Relaxed point defects in Ta3Ru (Immm)

Each is one defect in a periodic cell, named by the atoms that it adds and removes. Nearby atoms may have rearranged, and its site needn't be the most stable one. Unless it was free, the lattice is the bulk crystal's, which may come from another functional.

One interstitial H atom (HRu8Ta24), relaxed in r2SCAN with the lattice free:
33
Lattice="0 9.1155 -0.005 6.4064 13.6733 -0.0075 0 -4.5527 -9.2373" pbc="T T T"
Ta 0.003 -2.267 -6.989
Ta 0.045 2.261 -6.999
Ta 3.158 6.818 -7.002
Ta 3.2 11.407 -6.996
Ta 1.591 4.551 -6.887
Ta 1.612 9.109 -6.89
Ta 4.805 9.172 -6.919
Ta 4.805 13.666 -6.893
H 4.805 7.391 -6.347
Ru 0.003 -0.009 -4.625
Ta 1.601 2.277 -4.62
Ru 0.013 4.57 -4.621
Ta 1.602 6.834 -4.623
Ru 3.19 9.127 -4.623
Ta 4.805 11.393 -4.629
Ru 3.2 13.664 -4.632
Ta 4.805 15.928 -4.563
Ta 1.602 4.554 -2.368
Ta 1.601 9.112 -2.37
Ta 4.805 9.117 -2.374
Ta 4.805 13.666 -2.369
Ta 0.003 2.276 -2.256
Ta 0.001 6.831 -2.268
Ta 3.2 6.834 -2.258
Ta 3.202 11.389 -2.271
Ta 0.001 -0.004 -0.01
Ta 0 4.555 -0.009
Ru 1.601 6.83 -0.008
Ta 3.203 9.113 -0.011
Ru 1.602 11.387 -0.011
Ru 4.805 11.394 -0.024
Ta 3.202 13.669 -0.018
Ru 4.805 15.962 -0.009
